Relaxed structures from a DFT study of these cases:
- Mo(CO)6 adsorbed on a full inhibitor layer of butyltrihydroxysilane (bound by Si(nBu)(OH)3 + H* → SiC4H11O2* + H2O; 2.8 per nm²) on amorphous SiO2 with 4.1 OH per nm²
- the reaction [C4H11O2Si]* + Mo(CO)6 → [C4H11O2Si]Mo(CO)5* + CO at a full inhibitor layer of butyltrihydroxysilane (bound by Si(nBu)(OH)3 + H* → SiC4H11O2* + H2O; 2.8 per nm²) on amorphous SiO2 with 4.1 OH per nm²
- the reaction Mo(CO)6 → Mo(CO)5* + CO at a full inhibitor layer of butyltrihydroxysilane (bound by Si(nBu)(OH)3 + H* → SiC4H11O2* + H2O; 2.8 per nm²) on amorphous SiO2 with 4.1 OH per nm²
- Mo(CO)6 adsorbed on a full inhibitor layer of butyltrihydroxysilane (bound by Si(nBu)(OH)3 + H* → SiC4H11O2* + H2O; 2.8 per nm²), less one molecule per cell, on amorphous SiO2 with 4.1 OH per nm²
- the reaction [C4H11O2Si]* + Mo(CO)6 → [C4H11O2Si]Mo(CO)5* + CO at a full inhibitor layer of butyltrihydroxysilane (bound by Si(nBu)(OH)3 + H* → SiC4H11O2* + H2O; 2.8 per nm²), less one molecule per cell, on amorphous SiO2 with 4.1 OH per nm²
- the reaction Mo(CO)6 → Mo(CO)5* + CO at a full inhibitor layer of butyltrihydroxysilane (bound by Si(nBu)(OH)3 + H* → SiC4H11O2* + H2O; 2.8 per nm²), less one molecule per cell, on amorphous SiO2 with 4.1 OH per nm²

They can include metastable forms and reference structures, such as a clean host or a free molecule. Learned potentials proposed many of the starting structures, and made any amorphous part.

A slab (C18H42MoO72Si32), relaxed in r2SCAN+rVV10 with the first 34 atoms held:
165
Lattice="12.0481 0 0 -0.1842 12.0409 0 0 0 32.5" pbc="T T F"
H 6.495 8.504 6
H 1.397 2.37 6.221
H 5.891 4.253 6.189
H 11.44 11.547 6.236
O 0.269 11.591 6.618
O 0.771 2.226 6.933
O 8.161 3.645 7.092
H 10.633 4.226 7.212
Si 6.606 3.958 7.436
Si 6.571 8.685 7.449
Si 0.771 0.764 7.654
O 7.192 10.182 7.744
H 2.94 4.14 7.884
Si 9.444 3.98 8.027
O 5.941 2.668 8.148
O 7.549 7.546 8.092
O 5.076 8.57 8.086
O 2.237 0.405 8.21
O 6.488 5.182 8.481
O 9.145 0.083 8.704
O 11.695 0.874 8.784
O 9.067 5.368 8.81
O 3.884 10.753 8.875
O 9.703 2.679 8.951
Si 7.654 6.183 8.968
Si 7.948 10.878 9.001
Si 3.326 0.06 9.347
Si 10.2 1.178 9.301
Si 4.285 9.267 9.312
O 8.806 9.659 9.647
O 2.968 8.441 9.835
O 6.863 11.426 10.101
O 5.329 9.28 10.562
O 2.308 11.819 10.685
Si 3.025 4.316 9.332
O 3.001 5.907 9.486
O 4.469 1.17 9.665
Si 5.367 2.519 9.672
O 4.395 3.759 9.985
O 1.819 3.616 10.161
O 7.32 6.461 10.521
Si 2.841 7.033 10.607
O 6.53 2.629 10.826
O 10.325 1.082 10.898
Si 9.206 9.483 11.21
O 1.411 6.776 11.346
O 10.686 10.037 11.443
O 11.732 3.274 11.505
O 4.129 7.047 11.601
Si 1.301 3.329 11.665
O 9.022 7.974 11.731
Si 7.102 11.478 11.707
O 9.051 3.171 11.832
Si 10.475 2.346 11.896
Si 4.972 8.41 11.929
Si 7.6 2.423 12.032
Si 7.676 7.09 11.961
Si 2.014 0.309 12.13
O 7.946 0.855 12.067
O 8.187 10.363 12.102
O 1.972 1.946 12.223
O 0.314 11.87 12.322
O 6.417 7.972 12.514
O 1.665 4.559 12.693
Si 11.447 10.62 12.742
O 5.859 11.287 12.714
Si 1.16 6.117 12.821
O 3.974 9.282 12.852
O 8.02 5.955 13.039
O 0.337 9.386 13.192
O 2.756 11.653 13.258
O 10.77 1.836 13.378
O 11.71 6.076 13.471
O 7.143 2.773 13.556
H 9.382 3.887 13.771
O 1.911 7.195 13.793
O 10.386 11.226 13.83
H 5.608 4.193 14.032
Si 3.369 10.309 13.954
O 5.133 4.996 14.277
Si 1.131 8.543 14.327
Si 5.978 11.253 14.37
Si 10.407 0.693 14.469
H 7.996 10.26 14.457
O 9.325 4.331 14.625
Si 8.523 5.761 14.571
H 1.255 3.2 14.831
O 6.308 0.72 14.887
O 8.871 1.018 14.858
Si 7.462 1.837 14.905
H 4.067 7.444 14.917
O 2.259 9.555 14.869
O 7.131 10.252 14.879
O 4.563 10.737 14.934
Si 11.254 6.595 14.98
O 9.659 6.861 14.967
H 5.643 8.171 15.204
O -0.033 8 15.306
H 2.646 0.89 15.647
O 0.636 3.182 15.568
Si 5.652 5.785 15.613
O 7.303 5.813 15.595
C 4.907 7.472 15.618
O 11.457 0.813 15.663
H 0.002 4.645 15.931
O 11.705 5.553 16.149
O 7.31 2.727 16.21
H 9.734 3.728 16.351
Si 0.502 1.758 16.452
C 2.146 0.955 16.623
H 4.928 1.335 16.746
H 3.886 8.901 16.882
O 5.293 4.956 16.985
C 4.448 7.97 16.996
H 1.828 11.966 16.97
O 9.647 3.299 17.216
H 3.033 2.814 17.284
H 8.115 11.821 17.346
H 3.739 7.257 17.435
H 4.465 5.118 17.451
H 9.824 0.599 17.609
C 3.012 1.767 17.605
H 6.223 9.017 17.594
H 3.883 11.177 17.631
C 4.45 1.275 17.727
Si 8.094 2.946 17.66
H 9.781 9.774 17.662
O 11.982 2.165 17.897
H 11.095 2.575 17.868
O 1.205 9.079 17.901
H 6.609 4.559 18.025
H 6.245 7.318 18.006
C 0.701 8.05 17.992
C 5.596 8.199 17.973
C 8.921 0.252 18.119
O 8.885 7.261 18.234
H 11.08 10.817 18.25
C 9.977 6.934 18.3
H 5.432 11.59 18.35
C 4.387 11.902 18.274
H 4.993 1.971 18.376
O 7.402 4.17 18.441
Mo 11.919 6.25 18.46
C 10.177 10.278 18.549
H 2.532 1.764 18.589
O 2.814 5.076 18.604
C 1.734 5.482 18.554
C 8.191 1.451 18.728
H 7.192 1.177 19.082
C 9.159 11.241 19.138
H 10.472 9.512 19.267
H 3.945 11.827 19.271
C 11.134 4.603 19.391
C 5.099 8.511 19.377
H 4.411 9.359 19.372
H 8.281 10.7 19.506
H 8.732 1.789 19.622
H 4.568 7.654 19.798
H 9.599 11.746 20.004
O 10.705 3.797 20.082
H 5.923 8.748 20.051
C 0.016 6.92 20.286
C 7.295 5.953 20.866
O 8.401 5.928 21.076
O 0.102 7.328 21.359

A slab (C17H42MoO71Si32), relaxed in r2SCAN+rVV10 with the first 34 atoms held:
163
Lattice="12.0481 0 0 -0.1842 12.0409 0 0 0 32.5" pbc="T T F"
H 6.495 8.504 6
H 1.397 2.37 6.221
H 5.891 4.253 6.189
H 11.44 11.547 6.236
O 0.269 11.591 6.618
O 0.771 2.226 6.933
O 8.161 3.645 7.092
H 10.633 4.226 7.212
Si 6.606 3.958 7.436
Si 6.571 8.685 7.449
Si 0.771 0.764 7.654
O 7.192 10.182 7.744
H 2.94 4.14 7.884
Si 9.444 3.98 8.027
O 5.941 2.668 8.148
O 7.549 7.546 8.092
O 5.076 8.57 8.086
O 2.237 0.405 8.21
O 6.488 5.182 8.481
O 9.145 0.083 8.704
O 11.695 0.874 8.784
O 9.067 5.368 8.81
O 3.884 10.753 8.875
O 9.703 2.679 8.951
Si 7.654 6.183 8.968
Si 7.948 10.878 9.001
Si 3.326 0.06 9.347
Si 10.2 1.178 9.301
Si 4.285 9.267 9.312
O 8.806 9.659 9.647
O 2.968 8.441 9.835
O 6.863 11.426 10.101
O 5.329 9.28 10.562
O 2.308 11.819 10.685
Si 3.025 4.315 9.332
O 3 5.907 9.487
O 4.469 1.17 9.665
Si 5.368 2.519 9.672
O 4.395 3.759 9.984
O 1.819 3.615 10.161
O 7.321 6.46 10.521
Si 2.841 7.033 10.608
O 6.53 2.628 10.827
O 10.325 1.082 10.898
Si 9.206 9.482 11.209
O 1.412 6.775 11.348
O 10.688 10.035 11.44
O 11.732 3.274 11.506
O 4.129 7.048 11.601
Si 1.3 3.329 11.665
O 9.023 7.974 11.731
Si 7.102 11.48 11.706
O 9.052 3.171 11.835
Si 10.475 2.345 11.897
Si 4.974 8.409 11.929
Si 7.6 2.424 12.033
Si 7.678 7.089 11.961
Si 2.013 0.308 12.13
O 7.947 0.856 12.067
O 8.186 10.362 12.102
O 1.969 1.945 12.224
O 0.314 11.866 12.322
O 6.419 7.971 12.513
O 1.665 4.557 12.694
Si 11.446 10.617 12.741
O 5.858 11.291 12.713
Si 1.161 6.116 12.823
O 3.977 9.284 12.853
O 8.03 5.956 13.038
O 0.333 9.384 13.196
O 2.756 11.652 13.258
O 10.772 1.833 13.379
O 11.713 6.073 13.478
O 7.141 2.775 13.557
H 9.384 3.884 13.783
O 1.913 7.195 13.792
O 10.378 11.222 13.821
H 5.613 4.213 14.001
Si 3.371 10.31 13.955
O 5.151 5.027 14.234
Si 1.132 8.543 14.329
H 7.979 10.234 14.408
Si 5.977 11.258 14.369
Si 10.401 0.687 14.465
O 9.325 4.333 14.635
Si 8.527 5.764 14.572
H 1.182 3.174 14.806
O 6.305 0.723 14.889
O 8.869 1.021 14.856
Si 7.46 1.84 14.909
H 4.055 7.455 14.915
O 2.26 9.555 14.869
O 7.137 10.26 14.873
O 4.563 10.742 14.935
Si 11.257 6.594 14.987
O 9.663 6.862 14.973
H 5.634 8.184 15.174
O -0.027 7.998 15.312
O 0.613 3.17 15.582
Si 5.652 5.799 15.587
O 7.303 5.826 15.591
C 4.907 7.485 15.601
O 11.451 0.793 15.66
H 2.623 0.855 15.655
H -0.008 4.64 15.942
O 7.312 2.729 16.214
O 11.706 5.553 16.158
H 9.731 3.74 16.375
Si 0.487 1.741 16.459
C 2.131 0.941 16.632
H 4.925 1.285 16.76
O 5.283 4.955 16.945
H 3.901 8.906 16.889
C 4.475 7.981 16.988
H 1.812 11.959 17
H 3.049 2.802 17.24
O 9.636 3.323 17.244
H 4.441 5.089 17.395
H 3.786 7.26 17.445
H 8.02 11.835 17.369
H 9.753 0.587 17.564
C 3.008 1.767 17.593
H 6.24 9.061 17.556
C 4.437 1.254 17.737
Si 8.078 2.964 17.672
H 9.479 9.675 17.672
H 3.861 11.156 17.672
O 11.956 2.142 17.901
H 11.071 2.558 17.87
H 6.321 7.355 17.922
C 5.648 8.218 17.933
O 1.175 9.095 17.911
H 6.591 4.578 18.007
C 0.694 8.056 18
H 10.899 10.661 18.041
C 8.865 0.26 18.112
C 4.349 11.891 18.316
H 4.984 1.956 18.377
O 7.371 4.186 18.44
C 9.982 6.846 18.373
O 8.871 7.105 18.354
H 5.39 11.577 18.429
C 1.771 5.475 18.528
Mo -0.092 6.235 18.472
C 10.009 10.197 18.474
H 2.525 1.802 18.574
O 2.846 5.051 18.562
C 8.178 1.473 18.743
H 7.185 1.217 19.126
C 9.124 11.25 19.121
H 10.344 9.453 19.198
H 3.877 11.837 19.3
C 11.208 4.578 19.415
C 5.192 8.481 19.361
H 4.486 9.313 19.403
H 8.751 1.802 19.621
H 8.249 10.786 19.588
H 4.691 7.602 19.775
H 9.678 11.748 19.925
H 6.033 8.72 20.014
O 10.788 3.776 20.114
C 0.092 6.898 20.295
O 0.203 7.308 21.366

A slab (C18H42MoO72Si32), relaxed in r2SCAN+rVV10 with the first 34 atoms held:
165
Lattice="12.0481 0 0 -0.1842 12.0409 0 0 0 32.5" pbc="T T F"
H 6.495 8.504 6
H 1.397 2.37 6.221
H 5.891 4.253 6.189
H 11.44 11.547 6.236
O 0.269 11.591 6.618
O 0.771 2.226 6.933
O 8.161 3.645 7.092
H 10.633 4.226 7.212
Si 6.606 3.958 7.436
Si 6.571 8.685 7.449
Si 0.771 0.764 7.654
O 7.192 10.182 7.744
H 2.94 4.14 7.884
Si 9.444 3.98 8.027
O 5.941 2.668 8.148
O 7.549 7.546 8.092
O 5.076 8.57 8.086
O 2.237 0.405 8.21
O 6.488 5.182 8.481
O 9.145 0.083 8.704
O 11.695 0.874 8.784
O 9.067 5.368 8.81
O 3.884 10.753 8.875
O 9.703 2.679 8.951
Si 7.654 6.183 8.968
Si 7.948 10.878 9.001
Si 3.326 0.06 9.347
Si 10.2 1.178 9.301
Si 4.285 9.267 9.312
O 8.806 9.659 9.647
O 2.968 8.441 9.835
O 6.863 11.426 10.101
O 5.329 9.28 10.562
O 2.308 11.819 10.685
Si 3.017 4.301 9.329
O 3.031 5.897 9.45
O 4.475 1.161 9.66
Si 5.365 2.513 9.67
O 4.383 3.743 9.99
O 1.8 3.62 10.157
O 7.305 6.47 10.51
Si 2.866 7.019 10.568
O 6.525 2.618 10.823
O 10.318 1.088 10.902
Si 9.204 9.485 11.215
O 1.417 6.785 11.264
O 11.722 3.259 11.528
O 10.677 10.038 11.503
O 4.148 7.025 11.57
Si 1.295 3.309 11.668
O 9.028 7.97 11.718
Si 7.091 11.475 11.709
Si 10.453 2.346 11.912
O 9.026 3.169 11.857
Si 7.672 7.102 11.941
Si 4.98 8.391 11.921
Si 7.575 2.414 12.043
Si 2.013 0.289 12.14
O 7.94 0.848 12.07
O 8.174 10.356 12.108
O 1.973 1.922 12.186
O 0.322 11.829 12.368
O 6.439 8.006 12.496
O 1.653 4.574 12.653
Si 1.14 6.122 12.72
O 5.848 11.293 12.725
Si 11.426 10.612 12.815
O 3.974 9.238 12.857
O 7.992 5.953 13.006
O 11.659 6.174 13.277
O 0.247 9.354 13.338
O 2.743 11.599 13.267
O 10.725 1.838 13.402
O 7.092 2.742 13.56
O 1.919 7.158 13.722
H 9.184 3.889 13.819
O 10.381 11.251 13.903
Si 3.363 10.257 13.956
Si 1.133 8.459 14.362
H 7.942 10.213 14.37
Si 5.949 11.25 14.381
Si 10.339 0.724 14.507
O 4.9 6.288 14.487
H 3.942 6.387 14.493
Si 8.452 5.824 14.55
O 9.109 4.33 14.675
Si 11.248 6.503 14.841
O 6.231 0.711 14.939
O 8.795 1.023 14.873
Si 7.383 1.833 14.911
O 9.674 6.849 14.898
O 2.278 9.467 14.883
O 7.133 10.28 14.888
O 4.55 10.686 14.945
H 0.829 3.515 15.096
O 1.243 2.647 15.197
O 0.055 7.795 15.38
O 7.255 6.082 15.56
O 11.655 5.167 15.675
O 11.294 0.93 15.775
Si 5.661 6.226 15.932
H 2.429 0.125 16.029
O 7.245 2.715 16.245
Si 0.595 1.682 16.338
H 9.704 3.762 16.325
H 5.454 4.034 16.389
O 2.504 5.999 16.488
H 5.839 8.555 16.511
H 11.929 5.241 16.601
H 0.401 10.667 16.738
O 5.263 4.885 16.803
C 1.804 0.408 16.884
C 5.37 7.692 17.001
H 4.294 7.905 17.011
O 9.648 3.319 17.192
C 2.055 5.285 17.275
H 7.778 11.882 17.286
H 2.775 10.042 17.404
H 9.62 0.355 17.502
C 0.972 11.203 17.506
H 2.496 0.858 17.602
O 0.084 2.617 17.611
H 11.165 2.854 17.57
H 8.359 9.459 17.574
Si 8.1 2.946 17.654
H 10.057 9.919 17.696
H 0.895 8.419 17.804
C 8.689 0.16 18.043
H 6.606 4.561 18.073
C 1.99 10.26 18.136
C 9.141 9.768 18.275
H 0.236 11.496 18.266
O 7.425 4.185 18.437
H 6.965 7.361 18.431
C 5.887 7.558 18.438
C 1.361 8.964 18.629
C 8.199 1.444 18.721
O 4.141 2.63 18.697
C 3.104 3.118 18.707
Mo 1.353 4.177 18.808
H 6.027 9.676 18.76
H 5.421 6.693 18.924
C 11.781 5.414 19.016
H 9.32 8.94 18.964
H 2.485 10.776 18.966
C 8.742 11.043 19.006
H 2.103 8.309 19.09
H 7.215 1.285 19.175
O 10.947 6.184 19.17
C 5.606 8.802 19.272
H 4.523 8.965 19.309
H 0.583 9.158 19.372
H 8.864 1.704 19.556
H 7.837 10.869 19.597
H 9.522 11.326 19.722
C 2.346 5.44 19.921
C 0.795 3.149 20.52
O 2.943 6.187 20.565
H 7.246 8.554 20.667
C 6.163 8.698 20.684
H 5.724 7.847 21.211
H 5.953 9.596 21.267
O 0.532 2.634 21.503
O 3.454 0.861 25.294
C 3.977 0.456 26.205

A slab (C17H42MoO71Si32), relaxed in r2SCAN+rVV10 with the first 34 atoms held:
163
Lattice="12.0481 0 0 -0.1842 12.0409 0 0 0 32.5" pbc="T T F"
H 6.495 8.504 6
H 1.397 2.37 6.221
H 5.891 4.253 6.189
H 11.44 11.547 6.236
O 0.269 11.591 6.618
O 0.771 2.226 6.933
O 8.161 3.645 7.092
H 10.633 4.226 7.212
Si 6.606 3.958 7.436
Si 6.571 8.685 7.449
Si 0.771 0.764 7.654
O 7.192 10.182 7.744
H 2.94 4.14 7.884
Si 9.444 3.98 8.027
O 5.941 2.668 8.148
O 7.549 7.546 8.092
O 5.076 8.57 8.086
O 2.237 0.405 8.21
O 6.488 5.182 8.481
O 9.145 0.083 8.704
O 11.695 0.874 8.784
O 9.067 5.368 8.81
O 3.884 10.753 8.875
O 9.703 2.679 8.951
Si 7.654 6.183 8.968
Si 7.948 10.878 9.001
Si 3.326 0.06 9.347
Si 10.2 1.178 9.301
Si 4.285 9.267 9.312
O 8.806 9.659 9.647
O 2.968 8.441 9.835
O 6.863 11.426 10.101
O 5.329 9.28 10.562
O 2.308 11.819 10.685
Si 3.018 4.301 9.329
O 3.033 5.897 9.449
O 4.475 1.161 9.66
Si 5.365 2.513 9.67
O 4.383 3.743 9.99
O 1.8 3.622 10.157
O 7.305 6.47 10.51
Si 2.867 7.019 10.568
O 6.526 2.618 10.822
O 10.318 1.088 10.902
Si 9.204 9.485 11.215
O 1.418 6.783 11.264
O 11.722 3.259 11.528
O 10.676 10.039 11.503
O 4.149 7.026 11.571
Si 1.295 3.31 11.668
O 9.029 7.97 11.718
Si 7.09 11.475 11.709
Si 10.453 2.346 11.912
O 9.027 3.169 11.858
Si 7.672 7.102 11.94
Si 4.981 8.391 11.922
Si 7.575 2.414 12.043
Si 2.013 0.29 12.14
O 7.94 0.848 12.07
O 8.173 10.355 12.108
O 1.973 1.922 12.185
O 0.322 11.829 12.368
O 6.44 8.008 12.496
O 1.653 4.573 12.655
Si 1.141 6.122 12.72
O 5.847 11.294 12.725
Si 11.426 10.612 12.816
O 3.974 9.239 12.858
O 7.993 5.954 13.005
O 11.66 6.173 13.277
O 0.246 9.353 13.338
O 2.743 11.599 13.267
O 10.728 1.838 13.402
O 7.09 2.743 13.559
O 1.92 7.159 13.721
H 9.182 3.89 13.822
O 10.38 11.252 13.902
Si 3.363 10.257 13.956
H 7.927 10.193 14.343
Si 1.133 8.459 14.362
Si 5.949 11.251 14.381
Si 10.338 0.724 14.507
O 4.899 6.305 14.489
H 3.941 6.402 14.496
Si 8.452 5.826 14.55
O 9.107 4.331 14.677
Si 11.249 6.503 14.842
O 6.23 0.712 14.94
O 8.795 1.026 14.871
Si 7.382 1.834 14.911
O 9.675 6.85 14.897
O 2.277 9.467 14.882
O 7.136 10.285 14.884
O 4.55 10.687 14.945
H 0.848 3.496 15.092
O 1.256 2.626 15.203
O 0.056 7.795 15.381
O 7.255 6.089 15.559
O 11.653 5.166 15.678
O 11.29 0.929 15.778
Si 5.662 6.235 15.933
H 2.418 0.1 16.047
O 7.244 2.717 16.244
Si 0.594 1.671 16.344
H 9.707 3.763 16.331
H 5.454 4.041 16.383
O 2.503 6.012 16.493
H 5.848 8.56 16.525
H 11.941 5.242 16.599
H 0.372 10.657 16.746
O 5.262 4.891 16.798
C 1.79 0.387 16.898
C 5.373 7.697 17.008
H 4.297 7.913 17.013
O 9.648 3.317 17.196
C 2.056 5.29 17.274
H 7.766 11.888 17.277
H 2.733 10.003 17.413
H 9.611 0.353 17.5
C 0.945 11.188 17.516
H 2.481 0.832 17.62
O 0.087 2.614 17.612
H 11.168 2.852 17.573
H 8.334 9.463 17.554
Si 8.097 2.947 17.654
H 10.034 9.913 17.681
H 0.829 8.408 17.83
C 8.677 0.16 18.037
H 6.605 4.563 18.073
C 1.954 10.235 18.147
C 9.116 9.763 18.258
H 0.21 11.486 18.275
O 7.424 4.188 18.435
H 6.959 7.362 18.447
C 5.88 7.554 18.447
O 4.159 2.623 18.622
C 1.31 8.949 18.65
C 8.19 1.443 18.719
C 3.124 3.113 18.656
Mo 1.373 4.165 18.802
H 6.003 9.67 18.785
H 5.415 6.683 18.924
H 9.29 8.931 18.943
C 11.799 5.398 19.042
H 2.459 10.748 18.973
C 8.722 11.037 18.996
H 2.046 8.286 19.108
H 7.205 1.286 19.171
O 10.964 6.162 19.215
C 5.586 8.79 19.289
H 4.501 8.945 19.321
H 0.541 9.158 19.398
H 8.855 1.698 19.556
H 7.815 10.864 19.584
H 9.502 11.312 19.715
C 2.372 5.422 19.916
C 0.864 3.124 20.521
O 2.976 6.169 20.555
H 7.221 8.548 20.691
C 6.136 8.681 20.703
H 5.703 7.823 21.221
H 5.915 9.573 21.292
O 0.639 2.606 21.512
